Relaxed structures from a DFT study of 4H-SiC (P63mc) with B on 2.78% of the Si sites (1.3×10²¹ cm⁻³); periodic array of neutral dopants, site beside 4 C (hexagonal), at the undoped r2SCAN lattice

They can include metastable forms, forms that only their symmetry keeps from distorting, and reference structures, such as a clean host or a free molecule. Many lattices were held, and may come from another functional.

A doped cell (1 B, 36 C and 35 Si atoms), relaxed in r2SCAN on the undoped crystal's lattice:
72
Lattice="9.2335 0 0 -4.6167 7.9964 0 0 0 10.0772" pbc="T T T"
B 0 0 0.03
Si 3.043 0.002 0.001
Si 6.191 0.002 0.001
Si 1.523 2.634 0.001
Si 7.71 2.634 0.001
Si 0 5.331 0.004
Si 3.097 5.36 0.001
Si 6.136 5.36 0.001
C 0 0 1.767
C 3.078 0 1.887
C 6.155 0 1.887
C -1.539 2.666 1.887
C 1.539 2.666 1.887
C 4.617 2.665 1.888
C -3.078 5.33 1.887
C 0 5.331 1.891
C 3.078 5.33 1.887
Si 0 1.751 2.487
Si 3.076 1.776 2.518
Si 6.157 1.776 2.518
Si -1.54 4.442 2.521
Si 1.54 4.442 2.521
Si 4.617 4.444 2.518
Si -3.1 7.121 2.487
Si 0 7.11 2.521
Si 3.1 7.121 2.487
C 0 1.771 4.396
C 3.078 1.777 4.413
C 6.155 1.777 4.413
C -1.54 4.442 4.417
C 1.54 4.442 4.417
C 4.617 4.442 4.413
C -3.083 7.111 4.396
C 0 7.11 4.417
C 3.083 7.111 4.396
Si 0 0 5.035
Si 3.07 0.001 5.039
Si 6.163 0.001 5.039
Si -1.536 2.659 5.039
Si 1.536 2.659 5.039
Si 4.617 2.665 5.039
Si -3.082 5.337 5.039
Si 0 5.331 5.041
Si 3.082 5.337 5.039
C 0 0 6.913
C 3.071 0.001 6.932
C 6.163 0.001 6.932
C 1.537 2.659 6.932
C 4.617 2.665 6.924
C 7.697 2.659 6.932
C 0 5.331 6.928
C 3.082 5.336 6.932
C 6.151 5.336 6.932
Si 1.517 0.876 7.597
Si 4.617 0.888 7.56
Si 7.716 0.876 7.597
Si 0 3.552 7.563
Si 3.077 3.554 7.56
Si 6.156 3.554 7.56
Si -1.541 6.22 7.563
Si 1.541 6.22 7.563
Si 4.617 6.245 7.597
C 1.444 0.834 9.491
C 7.789 0.834 9.491
C 4.617 0.887 9.452
C 0 3.555 9.454
C 3.076 3.555 9.452
C 6.157 3.555 9.452
C -1.538 6.219 9.454
C 1.538 6.219 9.454
C 4.617 6.329 9.491
Si 4.617 2.665 10.076

A doped cell (1 B, 36 C and 35 Si atoms), relaxed in r2SCAN on the undoped crystal's lattice:
72
Lattice="9.2335 0 0 -4.6167 7.9964 0 0 0 10.0772" pbc="T T T"
Si 1.539 2.665 0.01
Si 4.618 2.665 0.01
Si 7.695 2.662 0.004
Si 0.004 5.332 0.004
Si 6.153 5.332 0.004
Si 3.079 5.353 0.043
Si -1.538 7.995 0.01
Si 1.56 7.984 0.044
Si 4.598 7.984 0.043
C -1.538 2.665 1.889
C 1.538 2.666 1.895
C 4.62 2.666 1.895
C -3.077 5.33 1.889
C 0 5.33 1.889
C 3.078 5.436 1.93
C 1.632 7.943 1.931
C 4.526 7.943 1.93
C -1.538 7.993 1.895
Si -0.017 1.746 2.524
Si 6.174 1.746 2.524
Si 3.079 1.777 2.523
Si -1.538 4.442 2.523
Si 1.557 4.472 2.524
Si 4.6 4.472 2.524
Si -3.112 7.107 2.524
Si 0.036 7.107 2.524
B 3.077 7.108 2.539
C 3.079 7.108 4.294
C 0 1.778 4.416
C 3.079 1.777 4.418
C 6.158 1.778 4.416
C -1.538 4.442 4.416
C 1.538 4.442 4.416
C 4.62 4.442 4.416
C -3.076 7.106 4.416
C 0 7.106 4.416
Si -1.538 2.663 5.042
Si 1.539 2.665 5.042
Si 4.618 2.666 5.042
Si -3.079 5.332 5.042
Si 0.003 5.332 5.042
Si 3.079 5.358 5.007
Si -1.538 7.995 5.042
Si 1.563 7.983 5.008
Si 4.594 7.983 5.007
C 3.079 0 6.933
C -1.538 2.665 6.93
C 1.54 2.665 6.933
C 4.617 2.665 6.933
C -3.077 5.331 6.93
C 0.001 5.331 6.93
C 3.079 5.338 6.912
C 1.546 7.992 6.912
C 4.611 7.992 6.912
Si 1.532 0.884 7.564
Si 4.625 0.884 7.564
Si 7.695 0.884 7.56
Si 0.001 3.554 7.563
Si 3.079 3.563 7.564
Si 6.157 3.554 7.563
Si -1.538 6.219 7.563
Si 1.544 6.221 7.56
Si 4.613 6.222 7.56
C 1.53 0.882 9.467
C 4.627 0.882 9.467
C 7.695 0.886 9.454
C 0 3.554 9.456
C 3.079 3.565 9.467
C 6.157 3.554 9.456
C -1.538 6.219 9.456
C 1.541 6.22 9.454
C 4.616 6.22 9.453
